Relaxed structures: Cu2ZnGeS4

In Cu2ZnGeS4, one Zn atom in 4 was replaced by Ga or In. All runs used one cell of 32 atoms, in which the atoms and the lattice relaxed.

Ga substituting for Zn in Cu2ZnGeS4 (I-4), 1 in 4, relaxed in r2SCAN (VASP):
{"group": "I-4", "cell": {"a": 7.545, "c": 21.079}, "sites": [["Cu", "4e", 0, 0, 0.2488], ["Cu", "4f", 0, 0.5, 0.5009], ["Cu", "8g", 0.2482, 0.7488, 0.6251], ["Ga", "2b", 0, 0, 0.5], ["Ge", "8g", 0.246, 0.7487, 0.8741], ["S", "8g", 0.0001, 0.2531, 0.9369], ["S", "8g", 0.0001, 0.7522, 0.1862], ["S", "8g", 0.0005, 0.2455, 0.6874], ["S", "8g", 0.0016, 0.2519, 0.4377], ["Zn", "2a", 0, 0, 0], ["Zn", "2c", 0, 0.5, 0.25], ["Zn", "2d", 0, 0.5, 0.75]]}

Ga substituting for Zn in Cu2ZnGeS4 (I-4), 1 in 4, relaxed in PBEsol (VASP):
{"group": "I-4", "cell": {"a": 7.498, "c": 20.994}, "sites": [["Cu", "4e", 0, 0, 0.2488], ["Cu", "4f", 0, 0.5, 0.5009], ["Cu", "8g", 0.2479, 0.7491, 0.6251], ["Ga", "2b", 0, 0, 0.5], ["Ge", "8g", 0.2459, 0.749, 0.874], ["S", "8g", 0.002, 0.7555, 0.6878], ["S", "8g", 0.0025, 0.2539, 0.9372], ["S", "8g", 0.0031, 0.7532, 0.1866], ["S", "8g", 0.0035, 0.2538, 0.4377], ["Zn", "2a", 0, 0, 0], ["Zn", "2c", 0, 0.5, 0.25], ["Zn", "2d", 0, 0.5, 0.75]]}

In substituting for Zn in Cu2ZnGeS4 (I-4), 1 in 4, relaxed in r2SCAN (VASP):
{"group": "I-4", "cell": {"a": 7.578, "c": 21.248}, "sites": [["Cu", "4e", 0, 0, 0.2519], ["Cu", "4f", 0, 0.5, 0.5017], ["Cu", "8g", 0.2437, 0.2485, 0.8732], ["Ge", "8g", 0.2437, 0.7525, 0.8727], ["In", "2b", 0, 0, 0.5], ["S", "8g", 0.0001, 0.2441, 0.1886], ["S", "8g", 0.0005, 0.7474, 0.9368], ["S", "8g", 0.0011, 0.2663, 0.4325], ["S", "8g", 0.0013, 0.2478, 0.6867], ["Zn", "2a", 0, 0, 0], ["Zn", "2c", 0, 0.5, 0.25], ["Zn", "2d", 0, 0.5, 0.75]]}

In substituting for Zn in Cu2ZnGeS4 (I-4), 1 in 4, relaxed in PBEsol (VASP):
{"group": "I-4", "cell": {"a": 7.531, "c": 21.132}, "sites": [["Cu", "4e", 0, 0, 0.2517], ["Cu", "4f", 0, 0.5, 0.5017], ["Cu", "8g", 0.2443, 0.2489, 0.8732], ["Ge", "8g", 0.2435, 0.7523, 0.8726], ["In", "2b", 0, 0, 0.5], ["S", "8g", 0.0015, 0.7533, 0.6871], ["S", "8g", 0.0023, 0.2535, 0.9371], ["S", "8g", 0.0025, 0.7567, 0.1889], ["S", "8g", 0.0034, 0.2681, 0.4327], ["Zn", "2a", 0, 0, 0], ["Zn", "2c", 0, 0.5, 0.25], ["Zn", "2d", 0, 0.5, 0.75]]}
